Relaxed structures: Ca6PtAg

A uniaxial stress strained Ca6PtAg along [010]. Positive strain is tensile. Indices refer to the conventional cell of the ordered crystal (Amm2). The atoms and the rest of the lattice relaxed, so that the only stress is the imposed one.

Ca6PtAg (Amm2), relaxed in PBEsol (our DFT code):
{"group": "Amm2", "cell": {"a": 9.456, "b": 4.119, "c": 12.749}, "sites": [["Ag", "2b", 0.5, 0, 0.8299], ["Ca", "2a", 0, 0, 0.0005], ["Ca", "2b", 0.5, 0, 0.1492], ["Ca", "4c", 0.1776, 0, 0.7307], ["Ca", "4c", 0.3037, 0, 0.4363], ["Pt", "2a", 0, 0, 0.3395]]}

Ca6PtAg (Amm2), relaxed in r2SCAN+SOC (our DFT code):
{"group": "Amm2", "cell": {"a": 9.551, "b": 4.173, "c": 12.995}, "sites": [["Ag", "2b", 0.5, 0, 0.8294], ["Ca", "2a", 0, 0, 0.999], ["Ca", "2b", 0.5, 0, 0.1498], ["Ca", "4c", 0.1761, 0, 0.7315], ["Ca", "4c", 0.3038, 0, 0.4358], ["Pt", "2a", 0, 0, 0.3403]]}

Ca6PtAg (Amm2), relaxed in HSE06 (our DFT code):
{"group": "Amm2", "cell": {"a": 9.868, "b": 4.144, "c": 13.053}, "sites": [["Ag", "2b", 0.5, 0, 0.8322], ["Ca", "2a", 0, 0, 0.9972], ["Ca", "2b", 0.5, 0, 0.1497], ["Ca", "4c", 0.1746, 0, 0.7309], ["Ca", "4c", 0.3029, 0, 0.437], ["Pt", "2a", 0, 0, 0.3382]]}

Ca6PtAg (Amm2), relaxed in HSE12+SOC (our DFT code):
{"group": "Amm2", "cell": {"a": 9.886, "b": 4.15, "c": 13.053}, "sites": [["Ag", "2b", 0.5, 0, 0.8325], ["Ca", "2a", 0, 0, 0.9969], ["Ca", "2b", 0.5, 0, 0.1496], ["Ca", "4c", 0.1738, 0, 0.7313], ["Ca", "4c", 0.3021, 0, 0.4367], ["Pt", "2a", 0, 0, 0.3383]]}

Ca6PtAg (Amm2), relaxed in rev-vdW-DF2 (CP2K):
{"group": "Amm2", "cell": {"a": 9.542, "b": 4.167, "c": 12.883}, "sites": [["Ag", "2b", 0.5, 0, 0.8299], ["Ca", "2a", 0, 0, 0.0017], ["Ca", "2b", 0.5, 0, 0.1478], ["Ca", "4c", 0.1778, 0, 0.7298], ["Ca", "4c", 0.303, 0, 0.4373], ["Pt", "2a", 0, 0, 0.3395]]}

Ca6PtAg (Amm2), +0.75% uniaxial strain along [010], relaxed in r2SCAN (our DFT code):
{"group": "Amm2", "cell": {"a": 9.541, "b": 4.2, "c": 12.965}, "sites": [["Ag", "2b", 0.5, 0, 0.8296], ["Ca", "2a", 0, 0, 0.9993], ["Ca", "2b", 0.5, 0, 0.1497], ["Ca", "4c", 0.1767, 0, 0.7313], ["Ca", "4c", 0.304, 0, 0.4359], ["Pt", "2a", 0, 0, 0.3401]]}

Ca6PtAg (Amm2), +0.75% uniaxial strain along [010], relaxed in PBEsol (our DFT code):
{"group": "Amm2", "cell": {"a": 9.437, "b": 4.15, "c": 12.693}, "sites": [["Ag", "2b", 0.5, 0, 0.8302], ["Ca", "2a", 0, 0, 0.0007], ["Ca", "2b", 0.5, 0, 0.149], ["Ca", "4c", 0.1777, 0, 0.7308], ["Ca", "4c", 0.3035, 0, 0.4361], ["Pt", "2a", 0, 0, 0.3393]]}

Ca6PtAg (Amm2), +0.75% uniaxial strain along [010], relaxed in r2SCAN+SOC (our DFT code):
{"group": "Amm2", "cell": {"a": 9.531, "b": 4.205, "c": 12.941}, "sites": [["Ag", "2b", 0.5, 0, 0.8297], ["Ca", "2a", 0, 0, 0.9992], ["Ca", "2b", 0.5, 0, 0.1495], ["Ca", "4c", 0.1763, 0, 0.7316], ["Ca", "4c", 0.3035, 0, 0.4356], ["Pt", "2a", 0, 0, 0.3402]]}

Ca6PtAg (Amm2), +0.75% uniaxial strain along [010], relaxed in HSE06 (our DFT code):
{"group": "Amm2", "cell": {"a": 9.82, "b": 4.174, "c": 13.028}, "sites": [["Ag", "2b", 0.5, 0, 0.8321], ["Ca", "2a", 0, 0, 0.9976], ["Ca", "2b", 0.5, 0, 0.1493], ["Ca", "4c", 0.1749, 0, 0.731], ["Ca", "4c", 0.3026, 0, 0.4368], ["Pt", "2a", 0, 0, 0.3384]]}

Ca6PtAg (Amm2), +0.75% uniaxial strain along [010], relaxed in HSE12+SOC (our DFT code):
{"group": "Amm2", "cell": {"a": 9.833, "b": 4.181, "c": 13.029}, "sites": [["Ag", "2b", 0.5, 0, 0.8324], ["Ca", "2a", 0, 0, 0.9973], ["Ca", "2b", 0.5, 0, 0.1491], ["Ca", "4c", 0.1742, 0, 0.7314], ["Ca", "4c", 0.3018, 0, 0.4365], ["Pt", "2a", 0, 0, 0.3386]]}

Ca6PtAg (Amm2), +1.5% uniaxial strain along [010], relaxed in r2SCAN (our DFT code):
{"group": "Amm2", "cell": {"a": 9.52, "b": 4.231, "c": 12.912}, "sites": [["Ag", "2b", 0.5, 0, 0.8299], ["Ca", "2a", 0, 0, 0.9996], ["Ca", "2b", 0.5, 0, 0.1494], ["Ca", "4c", 0.1769, 0, 0.7314], ["Ca", "4c", 0.3036, 0, 0.4357], ["Pt", "2a", 0, 0, 0.34]]}

Ca6PtAg (Amm2), +1.5% uniaxial strain along [010], relaxed in PBEsol (our DFT code):
{"group": "Amm2", "cell": {"a": 9.419, "b": 4.181, "c": 12.637}, "sites": [["Ag", "2b", 0.5, 0, 0.8305], ["Ca", "2a", 0, 0, 0.001], ["Ca", "2b", 0.5, 0, 0.1488], ["Ca", "4c", 0.1778, 0, 0.7309], ["Ca", "4c", 0.3032, 0, 0.4359], ["Pt", "2a", 0, 0, 0.3392]]}

Ca6PtAg (Amm2), +1.5% uniaxial strain along [010], relaxed in r2SCAN+SOC (our DFT code):
{"group": "Amm2", "cell": {"a": 9.511, "b": 4.236, "c": 12.886}, "sites": [["Ag", "2b", 0.5, 0, 0.8301], ["Ca", "2a", 0, 0, 0.9995], ["Ca", "2b", 0.5, 0, 0.1493], ["Ca", "4c", 0.1766, 0, 0.7317], ["Ca", "4c", 0.3031, 0, 0.4354], ["Pt", "2a", 0, 0, 0.34]]}

Ca6PtAg (Amm2), +1.5% uniaxial strain along [010], relaxed in HSE06 (our DFT code):
{"group": "Amm2", "cell": {"a": 9.775, "b": 4.205, "c": 12.998}, "sites": [["Ag", "2b", 0.5, 0, 0.8321], ["Ca", "2a", 0, 0, 0.998], ["Ca", "2b", 0.5, 0, 0.1489], ["Ca", "4c", 0.1752, 0, 0.7311], ["Ca", "4c", 0.3022, 0, 0.4367], ["Pt", "2a", 0, 0, 0.3386]]}

Ca6PtAg (Amm2), +1.5% uniaxial strain along [010], relaxed in HSE12+SOC (our DFT code):
{"group": "Amm2", "cell": {"a": 9.776, "b": 4.212, "c": 13.006}, "sites": [["Ag", "2b", 0.5, 0, 0.8322], ["Ca", "2a", 0, 0, 0.9978], ["Ca", "2b", 0.5, 0, 0.1487], ["Ca", "4c", 0.1746, 0, 0.7315], ["Ca", "4c", 0.3014, 0, 0.4363], ["Pt", "2a", 0, 0, 0.3388]]}

Ca6PtAg (Amm2), +2.25% uniaxial strain along [010], relaxed in r2SCAN (our DFT code):
{"group": "Amm2", "cell": {"a": 9.5, "b": 4.262, "c": 12.859}, "sites": [["Ag", "2b", 0.5, 0, 0.8303], ["Ca", "2a", 0, 0, 0.9999], ["Ca", "2b", 0.5, 0, 0.1491], ["Ca", "4c", 0.1771, 0, 0.7315], ["Ca", "4c", 0.3033, 0, 0.4355], ["Pt", "2a", 0, 0, 0.3399]]}

Ca6PtAg (Amm2), +2.25% uniaxial strain along [010], relaxed in PBEsol (our DFT code):
{"group": "Amm2", "cell": {"a": 9.401, "b": 4.212, "c": 12.581}, "sites": [["Ag", "2b", 0.5, 0, 0.8308], ["Ca", "2a", 0, 0, 0.0013], ["Ca", "2b", 0.5, 0, 0.1485], ["Ca", "4c", 0.178, 0, 0.731], ["Ca", "4c", 0.3029, 0, 0.4357], ["Pt", "2a", 0, 0, 0.339]]}

Ca6PtAg (Amm2), +2.25% uniaxial strain along [010], relaxed in r2SCAN+SOC (our DFT code):
{"group": "Amm2", "cell": {"a": 9.491, "b": 4.267, "c": 12.831}, "sites": [["Ag", "2b", 0.5, 0, 0.8304], ["Ca", "2a", 0, 0, 0.9999], ["Ca", "2b", 0.5, 0, 0.149], ["Ca", "4c", 0.1768, 0, 0.7318], ["Ca", "4c", 0.3028, 0, 0.4352], ["Pt", "2a", 0, 0, 0.3399]]}

Ca6PtAg (Amm2), +2.25% uniaxial strain along [010], relaxed in HSE06 (our DFT code):
{"group": "Amm2", "cell": {"a": 9.736, "b": 4.236, "c": 12.958}, "sites": [["Ag", "2b", 0.5, 0, 0.8322], ["Ca", "2a", 0, 0, 0.9984], ["Ca", "2b", 0.5, 0, 0.1486], ["Ca", "4c", 0.1755, 0, 0.7311], ["Ca", "4c", 0.3019, 0, 0.4365], ["Pt", "2a", 0, 0, 0.3387]]}

Ca6PtAg (Amm2), +2.25% uniaxial strain along [010], relaxed in HSE12+SOC (our DFT code):
{"group": "Amm2", "cell": {"a": 9.738, "b": 4.243, "c": 12.965}, "sites": [["Ag", "2b", 0.5, 0, 0.8323], ["Ca", "2a", 0, 0, 0.9983], ["Ca", "2b", 0.5, 0, 0.1483], ["Ca", "4c", 0.175, 0, 0.7315], ["Ca", "4c", 0.301, 0, 0.4362], ["Pt", "2a", 0, 0, 0.3388]]}

Ca6PtAg (Amm2), +2.25% uniaxial strain along [010], relaxed in rev-vdW-DF2 (CP2K):
{"group": "Amm2", "cell": {"a": 9.488, "b": 4.261, "c": 12.716}, "sites": [["Ag", "2b", 0.5, 0, 0.8312], ["Ca", "2a", 0, 0, 0.0023], ["Ca", "2b", 0.5, 0, 0.1473], ["Ca", "4c", 0.1783, 0, 0.73], ["Ca", "4c", 0.3023, 0, 0.4367], ["Pt", "2a", 0, 0, 0.3388]]}

Ca6PtAg (Amm2), +2.25% uniaxial strain along [010], other dimensions held, relaxed in r2SCAN (our DFT code):
{"group": "Amm2", "cell": {"a": 9.562, "b": 4.262, "c": 13.016}, "sites": [["Ag", "2b", 0.5, 0, 0.8296], ["Ca", "2a", 0, 0, 0.9982], ["Ca", "2b", 0.5, 0, 0.1503], ["Ca", "4c", 0.1765, 0, 0.7321], ["Ca", "4c", 0.3037, 0, 0.4352], ["Pt", "2a", 0, 0, 0.3404]]}

Ca6PtAg (Amm2), +2.25% uniaxial strain along [010], other dimensions held, relaxed in PBEsol (our DFT code):
{"group": "Amm2", "cell": {"a": 9.456, "b": 4.212, "c": 12.749}, "sites": [["Ag", "2b", 0.5, 0, 0.8301], ["Ca", "2a", 0, 0, 0.9995], ["Ca", "2b", 0.5, 0, 0.1498], ["Ca", "4c", 0.1774, 0, 0.7317], ["Ca", "4c", 0.3034, 0, 0.4354], ["Pt", "2a", 0, 0, 0.3397]]}

Ca6PtAg (Amm2), +2.25% uniaxial strain along [010], other dimensions held, relaxed in r2SCAN+SOC (our DFT code):
{"group": "Amm2", "cell": {"a": 9.551, "b": 4.267, "c": 12.995}, "sites": [["Ag", "2b", 0.5, 0, 0.8297], ["Ca", "2a", 0, 0, 0.9981], ["Ca", "2b", 0.5, 0, 0.1502], ["Ca", "4c", 0.1761, 0, 0.7325], ["Ca", "4c", 0.3032, 0, 0.4349], ["Pt", "2a", 0, 0, 0.3404]]}

Ca6PtAg (Amm2), +2.25% uniaxial strain along [010], other dimensions held, relaxed in HSE06 (our DFT code):
{"group": "Amm2", "cell": {"a": 9.876, "b": 4.236, "c": 13.049}, "sites": [["Ag", "2b", 0.5, 0, 0.8326], ["Ca", "2a", 0, 0, 0.9963], ["Ca", "2b", 0.5, 0, 0.1501], ["Ca", "4c", 0.1743, 0, 0.7316], ["Ca", "4c", 0.3023, 0, 0.4362], ["Pt", "2a", 0, 0, 0.3384]]}

Ca6PtAg (Amm2), +2.25% uniaxial strain along [010], other dimensions held, relaxed in HSE12+SOC (our DFT code):
{"group": "Amm2", "cell": {"a": 9.894, "b": 4.243, "c": 13.046}, "sites": [["Ag", "2b", 0.5, 0, 0.8329], ["Ca", "2a", 0, 0, 0.996], ["Ca", "2b", 0.5, 0, 0.1499], ["Ca", "4c", 0.1736, 0, 0.732], ["Ca", "4c", 0.3014, 0, 0.4359], ["Pt", "2a", 0, 0, 0.3385]]}
